Relaxed surfaces of Co4Mn2AlSi (R-3m)

Miller indices refer to the conventional cell with roughly a = 4.0 Å, c = 19.5 Å. A slab's termination, or an adsorbate's site, needn't be the most stable one. Unless it was free, the lattice is the bulk crystal's, which may come from another functional.

A (11-20) slab (6 Al, 24 Co, 12 Mn and 6 Si atoms, net moment 61.9 μB), relaxed in r2SCAN:
48
Lattice="6.8822 0 0 -2.2942 6.4888 0 0 0 24.2139" pbc="T T F"
Al 0 0 7.148
Co 2.289 0.885 7.15
Mn 4.609 1.61 7.112
Co 0.11 2.434 7.06
Co 4.478 4.054 7.06
Mn -0.021 4.879 7.112
Co 2.299 5.604 7.15
Si 2.294 3.244 7.318
Si 3.441 0 9.115
Co 5.683 0.794 9.12
Mn 1.117 1.624 9.116
Al -1.147 3.244 9.072
Mn 3.471 4.865 9.116
Co -1.095 5.694 9.12
Co 3.417 2.403 9.164
Co 1.171 4.086 9.164
Al 0 0 11.105
Co 2.334 0.827 11.111
Mn 4.613 1.622 11.127
Co 0.036 2.459 11.106
Si 2.294 3.244 11.125
Co 4.552 4.029 11.106
Mn -0.025 4.866 11.127
Co 2.254 5.662 11.111
Si 3.441 0 13.089
Co 5.699 0.785 13.107
Mn 1.122 1.622 13.087
Co 3.401 2.417 13.103
Al -1.147 3.244 13.109
Co 1.187 4.071 13.103
Mn 3.466 4.867 13.087
Co -1.111 5.704 13.107
Al 0 0 15.142
Co 2.318 0.842 15.05
Mn 4.618 1.621 15.098
Co 0.052 2.45 15.094
Si 2.294 3.244 15.099
Co 4.536 4.039 15.094
Mn -0.03 4.868 15.098
Co 2.27 5.647 15.05
Si 3.441 0 16.896
Mn 1.126 1.634 17.102
Co 3.446 2.36 17.064
Al -1.147 3.244 17.066
Co 1.142 4.129 17.064
Mn 3.462 4.854 17.102
Co 5.625 0.81 17.154
Co -1.037 5.679 17.154

A (01-18) slab (6 Al, 24 Co, 12 Mn and 6 Si atoms, net moment 61.8 μB), relaxed in r2SCAN:
48
Lattice="3.9736 0 0 0 11.2388 0 0 0 24.2982" pbc="T T F"
Co 0 4.078 7.118
Co 0 7.067 7.088
Mn 1.987 0.028 7.151
Co 0 1.479 7.211
Mn 1.987 5.596 7.167
Al 1.987 8.454 7.2
Co 0 9.85 7.188
Si 1.987 2.787 7.344
Al 0 5.627 9.119
Mn 0 8.424 9.119
Co 1.987 1.355 9.176
Mn 0 2.818 9.199
Co 1.987 4.209 9.164
Co 1.987 7.049 9.194
Co 1.987 9.868 9.2
Si 0 11.23 9.157
Co 0 1.366 11.12
Si 1.987 8.421 11.145
Co 0 9.8 11.114
Al 1.987 2.817 11.167
Co 0 4.266 11.192
Mn 1.987 5.625 11.151
Co 0 7.047 11.176
Mn 1.987 11.234 11.189
Mn 0 2.814 13.109
Co 1.987 7 13.122
Mn 0 8.422 13.147
Co 1.987 9.781 13.106
Al 0 11.231 13.132
Co 1.987 1.443 13.179
Co 1.987 4.248 13.185
Si 0 5.626 13.154
Co 0 1.453 15.122
Si 1.987 2.818 15.141
Co 0 4.179 15.098
Co 0 6.999 15.104
Co 0 9.838 15.134
Mn 1.987 11.229 15.1
Mn 1.987 5.624 15.18
Al 1.987 8.421 15.18
Si 0 0.021 16.954
Co 1.987 1.329 17.087
Mn 0 2.781 17.147
Co 1.987 4.197 17.11
Al 0 5.594 17.098
Mn 0 8.452 17.131
Co 1.987 6.98 17.21
Co 1.987 9.969 17.18

A (0001) slab (2 Al, 8 Co, 4 Mn and 2 Si atoms, net moment 22.1 μB), relaxed in r2SCAN with the first 6 atoms held:
16
Lattice="3.9736 0 0 -1.9868 3.4412 0 0 0 26.3838" pbc="T T F"
Co 0 2.294 11.221
Si 0 0 11.988
Co 1.987 1.147 12.755
Mn 0 2.294 13.629
Co 0 0 14.37
Al 1.987 1.147 15.233
Mn 0 0 7.032
Co 1.987 1.147 7.934
Al 0 2.294 8.761
Co 0 0 9.566
Mn 1.987 1.147 10.358
Co 0 2.294 16.078
Mn 0 0 16.829
Co 1.987 1.147 17.87
Si 0 2.294 18.423
Co 0 0 19.191

A (01-15) slab (4 Al, 16 Co, 8 Mn and 4 Si atoms, net moment 44.1 μB), relaxed in r2SCAN with the first 12 atoms held:
32
Lattice="3.9736 0 0 1.9868 8.66 0 0 0 24.2248" pbc="T T F"
Si 3.974 7.292 10.351
Co 1.987 5.958 10.702
Mn 3.974 4.544 10.983
Co 1.987 3.229 11.352
Al 3.974 1.823 11.64
Co 1.987 0.417 11.928
Mn 1.987 7.762 12.297
Co 3.974 6.348 12.578
Si 1.987 5.013 12.929
Co 3.974 3.679 13.281
Mn 1.987 2.265 13.562
Co 3.974 0.95 13.93
Mn 3.974 3.592 7.09
Co 1.987 2.088 7.44
Si 3.974 0.887 7.897
Co 3.974 8.261 8.092
Mn 1.987 6.851 8.358
Co 3.974 5.516 8.746
Al 1.987 4.093 9.041
Co 3.974 2.723 9.344
Mn 1.987 1.374 9.735
Co 1.987 8.615 10.025
Al 3.974 8.216 14.259
Co 1.987 6.806 14.514
Mn 3.974 5.499 14.873
Co 1.987 4.056 15.295
Si 3.974 2.695 15.37
Co 1.987 1.492 15.88
Mn 1.987 8.656 16.182
Co 3.974 7.262 16.552
Al 1.987 5.947 16.829
Co 3.974 4.434 16.968
